Relaxed structures: MgNi4P2

In MgNi4P2, one Mg atom in 4 was replaced by Al or Cd. All runs used one cell of 28 atoms, in which the atoms and the lattice relaxed.

MgNi4P2 (P42/mnm), relaxed in r2SCAN+SOC:
{"group": "P4_2/mnm", "cell": {"a": 6.973, "c": 3.463}, "sites": [["Mg", "2a", 0, 0, 0], ["Ni", "8i", 0.0725, 0.3237, 0.5], ["P", "4f", 0.2308, 0.7692, 0.5]]}

MgNi4P2 (P42/mnm), relaxed in HSE06 (doubtful: it relaxed to a cell whose proportions differ from the given one's by over 8%):
{"group": "P4_2/mnm", "cell": {"a": 7.204, "c": 3.25}, "sites": [["Mg", "2a", 0, 0, 0], ["Ni", "8i", 0.0627, 0.3149, 0.5], ["P", "4f", 0.2365, 0.7635, 0.5]]}

Al substituting for Mg in MgNi4P2 (P42/mnm), 1 in 4, relaxed in r2SCAN:
{"group": "Cmmm", "cell": {"a": 9.788, "b": 10.0, "c": 6.865}, "sites": [["Al", "2a", 0, 0, 0], ["Mg", "2d", 0, 0, 0.5], ["Mg", "4l", 0, 0.5, 0.2524], ["Ni", "8p", 0.127, 0.3053, 0], ["Ni", "8q", 0.128, 0.3035, 0.5], ["Ni", "16r", 0.1912, 0.1233, 0.2467], ["P", "4g", 0.2316, 0.5, 0], ["P", "4h", 0.2326, 0.5, 0.5], ["P", "8n", 0, 0.2351, 0.2496]]}

Al substituting for Mg in MgNi4P2 (P42/mnm), 1 in 4, relaxed in PBEsol:
{"group": "Cmmm", "cell": {"a": 9.762, "b": 9.892, "c": 6.895}, "sites": [["Al", "2a", 0, 0, 0], ["Mg", "2d", 0, 0, 0.5], ["Mg", "4l", 0, 0.5, 0.2517], ["Ni", "8p", 0.1266, 0.3036, 0], ["Ni", "8q", 0.127, 0.3015, 0.5], ["Ni", "16r", 0.1946, 0.1241, 0.2481], ["P", "4g", 0.2319, 0.5, 0], ["P", "4h", 0.231, 0.5, 0.5], ["P", "8n", 0, 0.2331, 0.2492]]}

Al substituting for Mg in MgNi4P2 (P42/mnm), 1 in 4, relaxed in r2SCAN+SOC:
{"group": "Cmmm", "cell": {"a": 9.804, "b": 10.007, "c": 6.85}, "sites": [["Al", "2a", 0, 0, 0], ["Mg", "2d", 0, 0, 0.5], ["Mg", "4l", 0, 0.5, 0.2524], ["Ni", "8p", 0.1269, 0.3058, 0], ["Ni", "8q", 0.1279, 0.3038, 0.5], ["Ni", "16r", 0.191, 0.1233, 0.2466], ["P", "4g", 0.2316, 0.5, 0], ["P", "4h", 0.2328, 0.5, 0.5], ["P", "8n", 0, 0.2352, 0.2496]]}

Cd substituting for Mg in MgNi4P2 (P42/mnm), 1 in 4, relaxed in r2SCAN:
{"group": "Cmmm", "cell": {"a": 9.86, "b": 9.952, "c": 6.928}, "sites": [["Cd", "2a", 0, 0, 0], ["Mg", "2d", 0, 0, 0.5], ["Mg", "4l", 0, 0.5, 0.2533], ["Ni", "8p", 0.1253, 0.3033, 0], ["Ni", "8q", 0.1268, 0.3032, 0.5], ["Ni", "16r", 0.1967, 0.1257, 0.2486], ["P", "4g", 0.2266, 0.5, 0], ["P", "4h", 0.2334, 0.5, 0.5], ["P", "8n", 0, 0.2347, 0.2524]]}

Cd substituting for Mg in MgNi4P2 (P42/mnm), 1 in 4, relaxed in PBEsol:
{"group": "Cmmm", "cell": {"a": 9.816, "b": 9.907, "c": 6.92}, "sites": [["Cd", "2a", 0, 0, 0], ["Mg", "2d", 0, 0, 0.5], ["Mg", "4l", 0, 0.5, 0.2533], ["Ni", "8p", 0.1255, 0.3025, 0], ["Ni", "8q", 0.1267, 0.3022, 0.5], ["Ni", "16r", 0.1975, 0.1256, 0.2488], ["P", "4g", 0.2271, 0.5, 0], ["P", "4h", 0.2327, 0.5, 0.5], ["P", "8n", 0, 0.2341, 0.2519]]}

Cd substituting for Mg in MgNi4P2 (P42/mnm), 1 in 4, relaxed in r2SCAN+SOC:
{"group": "Cmmm", "cell": {"a": 9.877, "b": 9.972, "c": 6.905}, "sites": [["Cd", "2a", 0, 0, 0], ["Mg", "2d", 0, 0, 0.5], ["Mg", "4l", 0, 0.5, 0.2533], ["Ni", "8p", 0.1253, 0.3038, 0], ["Ni", "8q", 0.1268, 0.3037, 0.5], ["Ni", "16r", 0.1963, 0.1256, 0.2485], ["P", "4g", 0.2267, 0.5, 0], ["P", "4h", 0.2335, 0.5, 0.5], ["P", "8n", 0, 0.2349, 0.2523]]}
